Relaxed structures from a DFT study of these cases:
- a Si dangling bond (backed by two Si and one O) with P in place of the Si near the interface of La-doped HfO2/SiO2 on Si(001)
- a Si dangling bond (backed by two Si and one O) near the interface of La-doped HfO2/SiO2 on Si(001)

They can include metastable forms and reference structures, such as a clean host or a free molecule. Learned potentials proposed many of the starting structures, and made any amorphous part.

A periodic cell (H3Hf29La4O128PSi121, charge +2), relaxed in r2SCAN:
286
Lattice="10.8885 0 0 0 10.8885 0 -0.2157 0.2866 38.3443" pbc="T T T"
Si 7.336 1.503 0.1
P 6.505 6.693 0.2
Si 3.584 9.459 0.245
Si 9.204 4.017 0.435
Si 1.624 7.02 0.436
Si 4.31 4.41 0.492
Si 9.925 10.053 0.458
Si 0.671 0.979 0.564
Si 5.51 2.643 1.492
Si 5.339 8.249 1.52
Si 10.851 8.232 1.646
Si 2.496 0.039 1.729
Si 7.926 5.561 1.678
Si 8.223 0.092 1.787
Si 10.723 2.796 1.793
Si 2.752 5.535 1.859
Si 4.011 1.421 2.904
Si 6.715 9.584 2.932
Si 6.702 4.067 3.019
Si 9.409 6.888 2.956
Si 1.292 4.141 3.054
Si 4.066 6.976 3.102
Si 1.25 9.548 3.133
Si 9.421 1.49 3.216
Si 5.341 0.057 4.324
Si 2.678 2.764 4.372
Si 5.384 5.498 4.401
Si 10.776 5.526 4.363
Si 8.072 8.242 4.357
Si 10.804 0.061 4.487
Si 8.031 2.822 4.516
Si 2.643 8.241 4.489
Si 3.991 4.154 5.741
Si 6.753 6.861 5.749
Si 1.317 1.425 5.779
Si 6.662 1.404 5.768
Si 9.444 4.187 5.782
Si 1.25 6.857 5.766
Si 4.018 9.621 5.771
Si 9.412 9.582 5.766
Si 8.056 0.054 7.127
Si 5.328 2.792 7.139
Si 10.809 2.8 7.125
Si 2.622 5.495 7.123
Si 5.373 8.227 7.117
Si 10.791 8.235 7.137
Si 2.662 0.068 7.166
Si 8.098 5.53 7.167
Si 3.991 1.442 8.52
Si 9.429 1.423 8.464
Si 1.275 4.147 8.49
Si 6.716 4.143 8.485
Si 3.997 6.862 8.465
Si 9.454 6.891 8.514
Si 1.282 9.584 8.498
Si 6.719 9.588 8.49
Si 10.814 0.094 9.848
Si 5.382 0.083 9.86
Si 2.606 2.784 9.878
Si 8.052 2.755 9.863
Si 5.351 5.506 9.859
Si 10.823 5.521 9.861
Si 2.647 8.204 9.869
Si 8.08 8.244 9.87
Si 9.453 4.122 11.145
Si 3.986 4.126 11.201
Si 6.724 6.868 11.209
Si 4.022 9.605 11.174
Si 9.438 9.639 11.18
Si 1.258 1.443 11.261
Si 6.688 1.428 11.291
Si 1.306 6.832 11.257
Si 8.082 5.427 12.512
Si 10.8 8.273 12.519
Si 10.756 2.838 12.615
Si 2.662 5.414 12.647
Si 5.382 8.275 12.562
Si 2.691 10.955 12.563
Si 8.121 10.972 12.628
Si 5.248 2.778 12.667
Si 9.469 6.816 13.767
Si 6.682 4.148 13.922
Si 4.048 6.866 13.87
Si 1.28 9.64 13.861
Si 9.418 1.5 14.016
Si 6.763 9.601 13.962
Si 3.886 1.413 14.11
Si 1.288 4.047 14.074
Si 0.292 0.447 15.134
Si 7.937 7.908 15.143
Si 2.477 8.056 15.129
Si 0.215 5.842 15.168
Si 5.618 5.782 15.246
Si 5.611 0.287 15.316
Si 7.764 2.623 15.363
Si 1.962 2.162 15.468
O 1.34 6.963 15.54
O 6.782 6.874 15.666
O 6.688 1.443 15.752
O 8.892 8.364 16.374
H 5.01 5.216 16.473
O 3.174 8.595 16.483
H 10.758 10.818 16.451
O 10.483 5.426 16.593
O 8.212 3.422 16.697
O 5.05 10.456 16.654
O 2.015 2.362 17.11
Si 3.787 9.773 17.405
O 2.643 10.851 17.662
Si 8.91 8.311 17.993
Si 8.132 3.96 18.239
Si 10.525 5.619 18.193
Si 1.908 1.246 18.348
O 7.237 5.306 18.356
O 7.419 7.963 18.482
O 9.435 9.744 18.458
O 0.359 0.812 18.605
O 9.886 7.097 18.568
O 9.625 4.387 18.716
O 1.121 5.585 18.812
O 4.307 9.133 18.778
O 7.505 2.778 19.107
O 5.187 6.694 19.096
Si 6.807 6.626 19.213
Si 10.317 10.675 19.469
O 2.589 1.673 19.731
Si 4.275 7.842 19.788
O 5.74 0.951 19.907
Si 2.06 5.762 20.134
O 2.804 7.208 20.051
O 3.227 4.65 20.168
O 0.36 9.562 20.234
Si 6.57 2.258 20.323
O 9.39 0.578 20.484
O 5.595 3.536 20.706
O 7.302 6.676 20.738
O 2.912 9.857 20.876
O 5.133 8.462 21.033
Hf 4.777 10.597 21.121
O 0.584 3.09 21.23
Si 4.285 4.278 21.346
O 1.056 5.646 21.424
O 9.48 4.992 21.527
La 9.942 7.4 21.515
Si 1.441 9.764 21.481
O 8.477 9.184 21.635
Hf 2.114 1.954 21.694
O 7.473 2.079 21.659
Si 0.021 4.392 21.959
O 4.958 5.546 22.091
O 1.1 0.287 22.221
Hf 8.388 0.267 22.174
O 3.933 0.951 22.344
Hf 6.809 8.286 22.338
O 3.454 3.418 22.425
O 1.101 8.526 22.413
O 6.33 10.402 22.418
La 7.358 4.569 22.543
O 7.869 6.801 23.141
O -0.063 4.117 23.539
O 9.662 0.533 23.597
O 2.68 6.804 23.651
O 10.242 7.421 23.776
O 5.314 8.123 23.83
O 1.952 1.986 23.926
Hf 4.514 6.359 23.925
O 5.786 2.614 24.071
Hf 4.005 1.79 24.224
O 7.592 9.113 24.333
Hf 1.193 7.843 24.427
O 6.248 5.188 24.492
Hf 0.503 0.791 24.596
O 1.386 9.885 24.934
Hf 8.661 7.478 24.984
O 4.185 10.827 25
Hf 5.882 9.738 25.244
O 0.845 5.994 25.404
Hf 10.721 4.278 25.515
O 9.02 5.486 25.575
O 10.384 2.155 25.747
Hf 5.987 3.7 25.799
O 4.194 5.825 25.855
O 4.206 2.691 26.176
O 2.268 7.905 26.291
O 9.861 8.463 26.259
O 7.7 2.999 26.413
O 4.818 8.678 26.554
Hf 2.786 9.857 26.551
O 6.676 10.91 26.63
O 1.889 0.871 26.668
O 1.539 3.964 26.809
Hf 2.33 5.908 26.782
O 7.434 7.395 26.817
Hf 5.399 6.868 27.348
Hf 9.157 1.983 27.438
O 6.319 5.047 27.379
O 9.885 4.092 27.523
Hf 8.307 5.451 27.535
O 9.682 10.91 27.732
Hf 3.162 1.991 27.801
O 4.057 10.899 27.932
Hf 9.009 8.796 28.001
O 3.798 5.959 28.288
O 1.071 6.128 28.385
O 1.717 9.563 28.398
Hf 6.142 0.356 28.511
O 9.231 6.809 28.699
O -0.153 2.139 28.81
Hf 0.664 4.053 28.799
O 7.607 1.78 28.937
O 5.031 2.136 29.034
O 7.406 9.612 29.015
O 2.511 3.393 29.154
Hf 0.344 11.056 29.154
O 5.774 7.238 29.289
O 8.052 4.634 29.421
O 10.345 9.166 29.494
O 2.26 0.926 29.556
Hf 1.153 7.723 29.687
O 3.215 8.026 29.8
Hf 3.25 10.042 29.944
Hf 6.703 3.3 30.116
O 5.251 10.231 30.133
Hf 4.13 6.177 30.235
O 5.113 4.444 30.51
Hf 6.459 8.641 30.614
O -0.051 4.645 30.653
O 2.158 5.833 30.818
Hf 9.08 5.906 30.792
O 8.095 7.627 30.904
O -0.175 7.151 31.014
La 3.591 2.352 31.118
O -0.068 0.536 31.177
O 1.497 9.244 31.189
O 6.111 2.025 31.646
O 1.198 2.921 31.749
O 5.103 7.449 31.744
O 7.864 4.287 31.839
Si 1.343 4.705 31.776
O 3.356 10.892 31.846
La 9.767 8.974 31.973
Si 0.067 1.807 32.175
O 9.454 2.349 32.298
O 7.239 9.621 32.438
O 2.975 4.349 32.484
O 9.268 6.566 32.933
Si 8.492 3.405 33.05
Hf 2.288 9.704 33.029
O 0.684 5.246 33.146
Si 6.034 1.991 33.266
Si 4.628 7.457 33.307
O 3.095 7.946 33.367
O 4.826 3.061 33.622
O 0.544 1.36 33.694
Si 3.98 4.476 33.74
O 5.77 0.488 33.813
Si 10.16 5.619 33.847
O 4.797 5.888 33.767
Si 6.466 9.885 33.84
O 7.39 2.575 33.904
O 0.308 9.743 33.879
O 9.341 4.239 34.129
O 5.495 8.592 34.092
O 3.074 10.701 34.597
Si 0.071 11.104 34.761
O 3.189 4.451 35.129
O 7.405 9.902 35.189
O 9.453 0.56 35.276
O 10.534 6.19 35.318
Si 2.64 0.417 35.988
O 2.787 2.031 36.108
O 1.019 11.025 36.087
Si 8.254 10.824 36.189
Si 2.51 3.601 36.289
O 0.951 4.049 36.389
Si 0.087 5.404 36.638
O 7.264 0.987 37.009
O 3.496 10.621 37.222
O 9.023 9.962 37.353
O 9.668 5.008 37.502
O 0.941 6.47 37.498
H 0.79 1.838 37.601
O 3.222 4.041 37.669
O 7.986 3.142 38.217
O 5.138 5.834 38.244
O 2.417 8.463 38.239

A periodic cell (H3Hf29La4O128PSi121, charge +1, net moment 1 μB), relaxed in r2SCAN:
286
Lattice="10.8885 0 0 0 10.8885 0 -0.2157 0.2866 38.3443" pbc="T T T"
Si 7.337 1.502 0.123
P 6.51 6.69 0.222
Si 3.587 9.451 0.267
Si 9.207 4.009 0.45
Si 4.321 4.404 0.511
Si 1.629 7.017 0.454
Si 9.934 10.047 0.48
Si 0.676 0.971 0.589
Si 5.514 2.638 1.493
Si 5.343 8.244 1.533
Si 2.504 0.032 1.747
Si 7.931 5.553 1.69
Si 10.859 8.223 1.652
Si 8.23 0.09 1.79
Si 10.726 2.794 1.805
Si 2.76 5.53 1.862
Si 4.017 1.421 2.918
Si 6.72 9.583 2.944
Si 6.702 4.064 3.033
Si 9.412 6.886 2.968
Si 1.297 4.14 3.066
Si 4.067 6.973 3.117
Si 9.423 1.487 3.231
Si 1.25 9.543 3.15
Si 5.346 0.055 4.331
Si 2.681 2.764 4.379
Si 5.384 5.496 4.406
Si 10.78 5.523 4.37
Si 8.075 8.239 4.363
Si 10.805 0.059 4.492
Si 8.034 2.82 4.521
Si 2.646 8.238 4.496
Si 1.32 1.422 5.789
Si 6.666 1.403 5.779
Si 3.994 4.153 5.752
Si 9.449 4.185 5.791
Si 1.253 6.854 5.778
Si 6.757 6.857 5.758
Si 4.022 9.619 5.78
Si 9.414 9.579 5.776
Si 5.331 2.79 7.142
Si 10.813 2.798 7.127
Si 2.624 5.492 7.129
Si 5.377 8.225 7.119
Si 10.794 8.235 7.141
Si 8.06 10.94 7.13
Si 2.667 0.066 7.169
Si 8.103 5.529 7.17
Si 3.993 1.442 8.527
Si 9.432 1.422 8.471
Si 1.277 4.144 8.499
Si 6.72 4.142 8.492
Si 4 6.861 8.472
Si 9.457 6.89 8.521
Si 1.285 9.583 8.505
Si 6.722 9.586 8.497
Si 10.819 0.094 9.849
Si 5.385 0.083 9.86
Si 2.609 2.782 9.879
Si 8.054 2.752 9.862
Si 5.356 5.507 9.859
Si 10.826 5.521 9.861
Si 2.648 8.202 9.869
Si 8.082 8.243 9.87
Si 9.454 4.122 11.147
Si 3.989 4.128 11.205
Si 6.728 6.868 11.216
Si 4.025 9.604 11.176
Si 9.442 9.639 11.184
Si 1.262 1.442 11.268
Si 6.691 1.426 11.295
Si 1.308 6.833 11.262
Si 8.087 5.426 12.508
Si 10.804 8.276 12.515
Si 10.759 2.838 12.612
Si 2.664 5.414 12.642
Si 5.383 8.276 12.56
Si 2.694 10.952 12.562
Si 8.123 10.971 12.623
Si 5.251 2.778 12.66
Si 9.473 6.818 13.768
Si 6.686 4.146 13.921
Si 4.047 6.869 13.873
Si 1.288 9.636 13.867
Si 9.419 1.501 14.015
Si 6.763 9.604 13.965
Si 3.891 1.411 14.111
Si 1.288 4.049 14.077
Si 0.298 0.453 15.124
Si 7.936 7.909 15.128
Si 2.478 8.051 15.13
Si 0.219 5.842 15.157
Si 5.624 5.783 15.231
Si 5.611 0.29 15.309
Si 7.764 2.619 15.35
Si 1.969 2.163 15.454
O 1.343 6.958 15.561
O 6.788 6.872 15.672
O 6.689 1.442 15.764
O 8.884 8.367 16.374
H 10.772 10.833 16.447
H 5.017 5.215 16.46
O 3.178 8.583 16.497
O 10.475 5.428 16.587
O 8.214 3.415 16.697
O 5.047 10.464 16.657
O 2.021 2.353 17.109
Si 3.789 9.771 17.4
O 2.638 10.835 17.684
Si 8.908 8.311 17.984
Si 8.135 3.958 18.227
Si 10.521 5.622 18.179
Si 1.909 1.244 18.339
O 7.237 5.302 18.363
O 7.421 7.966 18.498
O 9.433 9.74 18.466
O 0.36 0.815 18.621
O 9.883 7.099 18.572
O 9.623 4.393 18.719
O 1.115 5.588 18.809
O 4.312 9.145 18.789
O 7.51 2.784 19.113
O 5.188 6.692 19.098
Si 6.809 6.624 19.21
Si 10.311 10.677 19.467
O 2.587 1.673 19.731
Si 4.275 7.842 19.779
O 5.735 0.958 19.906
O 2.802 7.212 20.048
Si 2.056 5.766 20.122
O 3.222 4.652 20.16
Si 6.567 2.264 20.317
O 0.346 9.566 20.252
O 9.38 0.577 20.484
O 5.592 3.544 20.702
O 7.294 6.67 20.744
O 2.896 9.868 20.887
O 5.121 8.459 21.038
Hf 4.768 10.593 21.105
O 0.587 3.091 21.241
Si 4.278 4.282 21.338
O 1.059 5.652 21.421
La 9.939 7.402 21.503
Si 1.427 9.77 21.494
O 9.485 4.993 21.551
O 8.472 9.18 21.643
Hf 2.12 1.95 21.685
O 7.463 2.082 21.66
Si 0.032 4.398 21.967
O 4.942 5.551 22.09
O 1.091 0.293 22.241
Hf 8.375 0.269 22.166
O 3.936 0.946 22.345
Hf 6.799 8.285 22.335
O 3.452 3.415 22.416
O 1.092 8.532 22.428
O 6.323 10.397 22.406
La 7.347 4.576 22.526
O 7.854 6.799 23.148
O -0.031 4.127 23.549
O 9.647 0.538 23.593
O 2.666 6.805 23.674
O 10.233 7.412 23.772
O 5.307 8.121 23.835
O 1.959 1.986 23.934
Hf 4.504 6.358 23.928
O 5.789 2.596 24.075
Hf 4.004 1.779 24.224
O 7.586 9.11 24.339
Hf 1.175 7.849 24.439
O 6.231 5.175 24.485
Hf 0.495 0.792 24.575
O 1.375 9.894 24.945
Hf 8.655 7.473 24.983
O 4.182 10.819 25.01
Hf 5.879 9.73 25.254
O 0.827 6.008 25.427
Hf 10.722 4.28 25.52
O 9.012 5.478 25.577
O 10.389 2.153 25.745
Hf 5.994 3.687 25.796
O 4.191 5.835 25.862
O 4.211 2.686 26.181
O 2.262 7.914 26.3
O 9.862 8.457 26.255
O 7.705 2.982 26.411
O 4.818 8.671 26.565
Hf 2.786 9.862 26.561
O 6.678 10.9 26.638
O 1.895 0.87 26.694
O 1.54 3.973 26.81
Hf 2.328 5.917 26.787
O 7.434 7.392 26.819
Hf 9.165 1.978 27.439
O 6.324 5.04 27.374
Hf 5.401 6.861 27.354
O 9.886 4.089 27.528
Hf 8.31 5.451 27.541
O 9.69 10.906 27.733
Hf 3.177 1.986 27.813
O 4.067 10.894 27.941
Hf 9.018 8.793 28.004
O 3.8 5.956 28.296
O 1.075 6.129 28.395
O 1.727 9.559 28.411
Hf 6.151 0.349 28.52
O 9.235 6.809 28.701
O -0.145 2.136 28.81
Hf 0.672 4.051 28.801
O 7.616 1.776 28.941
O 5.041 2.129 29.043
O 7.415 9.605 29.023
O 2.517 3.391 29.159
Hf 0.355 11.055 29.156
O 5.781 7.23 29.296
O 8.054 4.635 29.427
O 10.354 9.163 29.497
O 2.27 0.923 29.567
Hf 1.163 7.721 29.702
O 3.226 8.023 29.81
Hf 3.257 10.038 29.96
Hf 6.711 3.294 30.124
O 5.26 10.225 30.142
Hf 4.136 6.173 30.243
O 5.121 4.439 30.511
Hf 6.467 8.634 30.626
O -0.044 4.642 30.654
O 2.162 5.835 30.824
Hf 9.087 5.9 30.805
O 8.102 7.62 30.912
O -0.171 7.149 31.022
La 3.598 2.347 31.13
O -0.061 0.533 31.174
O 1.507 9.241 31.199
O 6.117 2.018 31.65
O 1.203 2.917 31.752
O 7.869 4.279 31.843
Si 1.351 4.701 31.781
O 5.112 7.441 31.751
O 3.362 10.891 31.856
La 9.775 8.97 31.986
Si 0.072 1.801 32.178
O 9.457 2.341 32.289
O 7.248 9.612 32.447
O 2.985 4.345 32.481
O 9.275 6.549 32.938
Si 8.499 3.395 33.052
O 0.692 5.244 33.148
Hf 2.297 9.705 33.05
Si 6.039 1.983 33.272
Si 4.636 7.45 33.317
O 3.104 7.943 33.372
O 4.83 3.054 33.62
O 0.546 1.352 33.693
Si 3.981 4.468 33.748
O 5.775 0.479 33.812
O 4.801 5.88 33.769
O 7.396 2.568 33.904
Si 10.169 5.607 33.86
O 0.313 9.741 33.881
Si 6.479 9.879 33.855
O 9.355 4.223 34.127
O 5.507 8.583 34.097
O 3.077 10.698 34.611
Si 0.07 11.102 34.771
O 3.184 4.44 35.127
O 7.415 9.901 35.198
O 9.451 0.557 35.271
O 10.537 6.178 35.326
Si 2.644 0.414 36.01
O 2.79 2.029 36.109
O 1.021 11.022 36.087
Si 8.259 10.827 36.211
Si 2.514 3.599 36.307
O 0.956 4.048 36.395
Si 0.091 5.402 36.66
O 7.264 0.986 37.016
O 3.496 10.615 37.233
O 9.042 9.967 37.358
O 9.67 5.004 37.511
O 0.946 6.475 37.501
H 0.798 1.823 37.622
O 3.236 4.047 37.669
O 7.995 3.136 38.214
O 5.144 5.829 38.247
O 2.418 8.463 38.241

A periodic cell (H3Hf29La4O128PSi121, charge -1, net moment 1 μB), relaxed in r2SCAN:
286
Lattice="10.8885 0 0 0 10.8885 0 -0.2157 0.2866 38.3443" pbc="T T T"
Si 7.336 1.506 0.156
P 6.515 6.686 0.257
Si 3.59 9.443 0.306
Si 9.209 3.999 0.477
Si 4.333 4.403 0.545
Si 1.633 7.022 0.483
Si 9.947 10.05 0.514
Si 0.687 0.963 0.635
Si 5.518 2.636 1.506
Si 5.345 8.238 1.555
Si 7.938 5.543 1.71
Si 10.865 8.218 1.667
Si 2.516 0.019 1.781
Si 8.236 0.092 1.799
Si 10.728 2.795 1.827
Si 2.765 5.529 1.87
Si 4.027 1.417 2.944
Si 9.417 6.883 2.988
Si 6.727 9.583 2.963
Si 1.302 4.142 3.088
Si 6.705 4.059 3.059
Si 4.068 6.969 3.144
Si 1.251 9.534 3.18
Si 9.426 1.486 3.257
Si 5.354 0.052 4.344
Si 2.687 2.764 4.388
Si 5.386 5.493 4.412
Si 10.786 5.522 4.381
Si 8.079 8.236 4.372
Si 10.807 0.058 4.497
Si 8.037 2.821 4.532
Si 2.653 8.232 4.509
Si 1.324 1.418 5.8
Si 6.672 1.403 5.796
Si 3.999 4.151 5.767
Si 9.454 4.186 5.805
Si 1.258 6.852 5.796
Si 6.761 6.852 5.769
Si 4.028 9.617 5.795
Si 9.419 9.578 5.789
Si 5.335 2.791 7.141
Si 10.819 2.796 7.122
Si 2.63 5.488 7.128
Si 5.383 8.221 7.115
Si 10.798 8.235 7.138
Si 8.067 10.937 7.128
Si 2.672 0.066 7.168
Si 8.109 5.53 7.169
Si 3.997 1.442 8.531
Si 9.438 1.421 8.471
Si 1.282 4.141 8.501
Si 6.725 4.143 8.495
Si 4.006 6.861 8.473
Si 9.462 6.892 8.525
Si 1.29 9.582 8.508
Si 6.728 9.582 8.498
Si 5.391 0.081 9.842
Si 10.827 0.098 9.834
Si 8.058 2.749 9.844
Si -0.055 5.521 9.844
Si 5.365 5.511 9.844
Si 2.611 2.779 9.867
Si 2.652 8.199 9.852
Si 8.088 8.242 9.857
Si 9.457 4.122 11.13
Si 3.994 4.131 11.19
Si 6.734 6.872 11.21
Si 4.029 9.601 11.161
Si 9.448 9.642 11.171
Si 1.267 1.443 11.265
Si 6.696 1.425 11.283
Si 1.313 6.833 11.253
Si 8.095 5.427 12.477
Si 5.385 8.278 12.533
Si 10.814 8.281 12.485
Si 2.7 10.951 12.535
Si 5.257 2.778 12.626
Si 10.763 2.841 12.585
Si 2.668 5.416 12.614
Si 8.126 10.973 12.596
Si 9.481 6.823 13.742
Si 6.695 4.146 13.893
Si 4.05 6.873 13.855
Si 1.303 9.63 13.852
Si 6.763 9.608 13.946
Si 9.421 1.505 13.992
Si 3.896 1.413 14.085
Si 1.291 4.053 14.055
Si 0.311 0.461 15.083
Si 0.227 5.849 15.115
Si 7.932 7.907 15.082
Si 2.481 8.042 15.112
Si 5.634 5.784 15.189
Si 5.612 0.3 15.274
Si 7.763 2.613 15.309
Si 1.978 2.165 15.405
O 1.346 6.957 15.582
O 6.798 6.869 15.67
O 6.689 1.446 15.769
H 5.031 5.214 16.423
O 8.868 8.372 16.357
H -0.091 10.852 16.418
O 3.179 8.568 16.503
O 10.461 5.437 16.557
O 5.039 10.483 16.645
O 8.214 3.407 16.68
O 2.028 2.344 17.089
Si 3.792 9.772 17.369
O 2.63 10.812 17.715
Si 8.903 8.314 17.95
Si 10.514 5.631 18.135
Si 8.142 3.96 18.19
Si 1.91 1.246 18.305
O 7.239 5.301 18.364
O 7.427 7.976 18.513
O 9.426 9.738 18.459
O 0.363 0.825 18.639
O 9.879 7.106 18.564
O 9.621 4.409 18.708
O 1.106 5.598 18.787
O 4.324 9.168 18.789
O 7.52 2.8 19.111
O 5.189 6.691 19.09
Si 6.812 6.625 19.192
Si 10.301 10.68 19.446
O 2.583 1.684 19.714
Si 4.274 7.847 19.747
O 5.724 0.978 19.889
O 2.8 7.221 20.025
O 3.209 4.657 20.14
Si 2.048 5.777 20.087
Si 6.563 2.28 20.292
O 0.318 9.569 20.263
O 9.361 0.575 20.468
O 5.588 3.563 20.687
O 7.281 6.669 20.742
O 2.868 9.889 20.881
O 5.098 8.456 21.03
Hf 4.751 10.588 21.054
O 0.586 3.097 21.252
Si 4.264 4.29 21.314
O 1.06 5.666 21.399
La 9.931 7.409 21.46
Si 1.405 9.781 21.492
Hf 2.124 1.946 21.649
O 7.446 2.093 21.647
O 9.489 5 21.58
O 8.466 9.175 21.65
Si 0.048 4.415 21.968
Hf 8.353 0.276 22.137
O 4.911 5.561 22.078
O 1.073 0.306 22.246
O 3.935 0.933 22.329
Hf 6.78 8.288 22.316
O 3.451 3.407 22.391
O 1.083 8.545 22.435
O 6.31 10.395 22.361
La 7.327 4.592 22.485
O 7.815 6.799 23.153
O 9.619 0.556 23.573
O 0.02 4.156 23.555
O 2.638 6.807 23.701
O 10.212 7.414 23.75
O 5.289 8.126 23.831
O 1.964 1.984 23.934
Hf 4.484 6.364 23.919
O 5.796 2.562 24.072
Hf 4.002 1.764 24.199
O 7.569 9.115 24.338
Hf 1.143 7.869 24.443
Hf 0.475 0.803 24.533
O 6.193 5.152 24.461
Hf 8.642 7.474 24.967
O 1.351 9.917 24.951
O 4.169 10.813 25.013
Hf 5.868 9.723 25.26
Hf 10.72 4.296 25.516
O 0.788 6.045 25.456
O 8.993 5.476 25.569
O 10.393 2.161 25.73
Hf 5.998 3.667 25.778
O 4.181 5.863 25.862
O 4.212 2.683 26.173
O 9.858 8.46 26.239
O 2.247 7.937 26.298
O 7.707 2.963 26.4
O 4.814 8.668 26.574
Hf 2.779 9.877 26.567
O 6.675 10.892 26.643
O 1.894 0.873 26.737
O 1.534 4 26.797
Hf 2.32 5.943 26.783
O 7.43 7.395 26.814
Hf 9.173 1.981 27.43
O 6.325 5.036 27.352
Hf 5.4 6.856 27.354
O 9.882 4.095 27.527
Hf 8.308 5.459 27.54
O 9.696 10.91 27.726
Hf 3.2 1.984 27.82
O 4.08 10.893 27.944
Hf 9.025 8.795 27.998
O 3.797 5.957 28.296
O 1.081 6.141 28.401
O 1.739 9.56 28.422
Hf 6.16 0.344 28.526
O 9.239 6.818 28.69
O -0.135 2.143 28.8
Hf 0.68 4.059 28.793
O 7.626 1.778 28.937
O 5.052 2.127 29.045
O 7.425 9.602 29.026
O 2.522 3.393 29.149
Hf 0.368 11.06 29.145
O 5.789 7.225 29.296
O 8.049 4.647 29.426
O 10.364 9.166 29.489
O 2.284 0.926 29.578
Hf 1.17 7.73 29.715
O 3.236 8.022 29.812
Hf 3.259 10.037 29.981
Hf 6.718 3.292 30.127
O 5.267 10.22 30.149
Hf 4.141 6.173 30.245
O 5.127 4.437 30.505
O -0.038 4.645 30.645
Hf 6.475 8.63 30.636
O 2.167 5.833 30.825
Hf 9.094 5.896 30.82
O 8.11 7.615 30.912
O -0.168 7.153 31.026
La 3.602 2.347 31.143
O -0.06 0.532 31.156
O 1.52 9.244 31.205
O 6.123 2.012 31.644
O 1.2 2.914 31.744
O 7.875 4.271 31.838
Si 1.356 4.697 31.784
O 5.119 7.438 31.751
O 3.365 10.9 31.868
La 9.784 8.971 32.002
Si 0.073 1.792 32.172
O 9.454 2.33 32.272
O 2.985 4.339 32.478
O 7.26 9.601 32.452
O 9.281 6.53 32.938
Si 8.505 3.382 33.049
O 0.694 5.242 33.144
Hf 2.308 9.714 33.083
Si 6.041 1.972 33.27
Si 4.643 7.445 33.321
O 3.114 7.944 33.368
O 4.828 3.044 33.6
O 0.546 1.338 33.677
O 5.779 0.467 33.797
Si 3.977 4.458 33.758
O 4.801 5.869 33.755
O 7.396 2.563 33.896
Si 10.176 5.596 33.878
O 0.318 9.739 33.875
Si 6.497 9.872 33.871
O 9.369 4.203 34.116
O 5.521 8.574 34.094
O 3.075 10.693 34.631
Si 0.063 11.101 34.779
O 3.184 4.429 35.127
O 9.44 0.554 35.248
O 7.426 9.904 35.206
O 10.536 6.165 35.335
Si 2.643 0.413 36.044
O 2.786 2.031 36.09
O 1.017 11.022 36.08
Si 8.265 10.836 36.242
Si 2.521 3.6 36.334
O 0.966 4.06 36.393
Si 0.094 5.407 36.694
O 7.263 0.991 37.019
O 3.491 10.612 37.25
O 9.074 9.981 37.358
O 9.671 4.992 37.519
O 0.947 6.493 37.503
H 0.826 1.801 37.662
O 3.262 4.048 37.671
O 8.006 3.13 38.205
O 2.415 8.466 38.237
O 5.152 5.823 38.25
